Relaxed point defects in SnS4Cs4 (P-43n)

Each is one defect in a periodic cell, named by the atoms that it adds and removes. Nearby atoms may have rearranged, and its site needn't be the most stable one. Unless it was free, the lattice is the bulk crystal's, which may come from another functional.

Sn in place of one Cs atom (Cs31S32Sn9, charge +1), relaxed in r2SCAN+rVV10:
72
Lattice="13.9672 0 0 0 13.9672 0 0 0 13.9672" pbc="T T T"
Sn 0.004 13.939 0.009
Sn 5.424 1.437 0.93
Cs 9.114 12.002 1.13
S 4.838 5.52 1.319
S 9.185 8.471 1.339
S 1.446 1.295 1.377
S 2.219 8.37 1.435
S 12.507 12.616 1.374
S 11.833 5.618 1.463
S 7.92 1.574 1.935
Cs 1.28 4.759 1.889
Cs 12.836 9.126 1.906
S 5.511 12.898 1.901
Cs 8.12 5.122 2.13
Cs 5.824 8.931 2.111
Cs 11.888 2.195 2.168
Cs 2.091 11.802 2.187
Sn 6.896 0.07 3.563
S 8.445 12.621 4.632
Cs 4.809 4.778 4.738
Cs 1.969 1.196 4.803
Cs 9.176 9.11 4.8
Cs 12.063 12.795 4.82
S 5.532 1.292 5.037
Cs 11.824 5.836 5.006
Cs 2.116 8.106 5.012
S 1.319 4.765 5.471
S 12.626 9.178 5.464
S 12.437 2.141 5.64
S 8.343 5.61 5.582
S 5.574 8.394 5.555
S 1.496 11.824 5.646
Cs 8.915 2.212 6.018
Cs 4.99 11.807 6.022
Sn 6.947 7.005 6.943
Sn 13.93 3.474 6.973
Sn 13.961 10.489 6.964
Cs 8.908 11.856 8.116
Cs 4.956 2.208 8.272
S 8.325 8.429 8.303
S 12.44 11.798 8.294
S 1.438 2.193 8.374
S 12.555 4.805 8.423
S 5.586 5.625 8.351
S 1.34 9.179 8.452
Cs 2.109 5.817 8.891
Cs 11.807 8.155 8.889
Cs 12.008 1.17 9.164
Cs 9.129 4.966 9.172
Cs 4.789 9.097 9.16
Cs 1.827 12.84 9.16
S 5.412 12.745 9.345
S 8.316 1.505 9.377
Sn 7.027 13.92 10.651
Cs 8.172 8.864 11.784
Cs 11.877 11.752 11.792
S 8.444 12.4 11.774
Cs 5.827 4.966 11.863
Cs 2.252 2.161 11.963
Cs 12.846 4.854 11.978
Cs 1.144 9.068 11.995
S 5.758 1.318 12.317
S 2.194 5.642 12.439
S 11.79 8.314 12.453
S 12.669 1.406 12.573
S 9.157 5.491 12.631
S 4.865 8.413 12.568
S 1.334 12.503 12.598
Cs 4.678 11.821 12.724
Cs 9.335 2.013 12.783
Sn 3.511 6.979 13.934
Sn 10.503 6.969 13.963

Sn in place of one Cs atom (Cs31S32Sn9, charge +2, atomic moments summing to 0.7 μB), relaxed in r2SCAN+rVV10:
72
Lattice="13.9672 0 0 0 13.9672 0 0 0 13.9672" pbc="T T T"
Sn 10.48 6.888 0.06
Sn 4.58 1.028 0.976
Cs 9.253 11.875 1.101
S 1.95 1.118 1.324
S 4.777 5.348 1.253
S 2.194 8.222 1.437
S 12.803 12.639 1.408
S 11.877 5.548 1.466
S 9.191 8.358 1.457
Cs 1.288 4.686 1.812
Cs 12.839 9.056 1.917
S 5.611 12.836 2.003
Cs 8.065 4.71 2.117
Cs 5.84 8.672 2.142
Cs 12.167 2.183 2.21
Cs 2.175 11.556 2.227
S 9.025 1.018 2.674
S 5.337 2.259 3.049
Sn 6.889 0.414 3.477
Cs 4.639 5.104 4.762
Cs 11.853 12.804 4.768
Cs 2.072 1.215 4.853
Cs 9.109 9.018 4.867
Cs 11.792 5.811 4.975
Cs 1.977 8.144 5.009
S 1.248 4.806 5.399
S 12.527 9.18 5.475
S 1.255 11.92 5.548
S 12.601 2.006 5.643
S 8.289 5.626 5.563
S 5.522 8.371 5.63
S 6.962 13.72 5.715
Cs 9.233 2.367 6.152
Cs 4.547 11.5 6.346
Sn 13.846 10.539 6.949
Sn 0.005 3.467 6.951
Sn 6.916 6.966 6.999
Cs 5.218 2.084 7.827
Cs 8.729 11.906 8.219
S 1.584 2.259 8.301
S 12.319 11.82 8.295
S 12.523 4.736 8.383
S 5.567 5.556 8.376
S 8.274 8.416 8.352
S 1.339 9.287 8.391
Cs 2.106 5.852 8.821
Cs 11.783 8.131 8.883
Cs 1.762 12.882 9.108
Cs 12.049 1.207 9.242
Cs 9.118 5.009 9.266
Cs 4.767 8.965 9.293
S 5.33 12.88 9.5
S 8.279 1.645 9.617
Sn 6.971 0.047 10.813
Cs 2.389 2.214 11.692
Cs 8.208 8.813 11.838
Cs 11.914 11.72 11.78
S 8.421 12.417 11.835
Cs 5.86 4.863 11.853
Cs 12.825 4.89 11.953
Cs 1.119 8.99 11.98
S 2.188 5.63 12.347
S 11.73 8.292 12.505
S 1.511 12.412 12.514
S 5.786 1.37 12.6
S 4.916 8.339 12.628
S 12.969 1.487 12.683
S 9.149 5.401 12.706
Cs 4.84 11.693 12.776
Cs 9.405 1.903 13.107
Sn 3.515 6.882 13.905
Sn 0.256 13.85 13.897
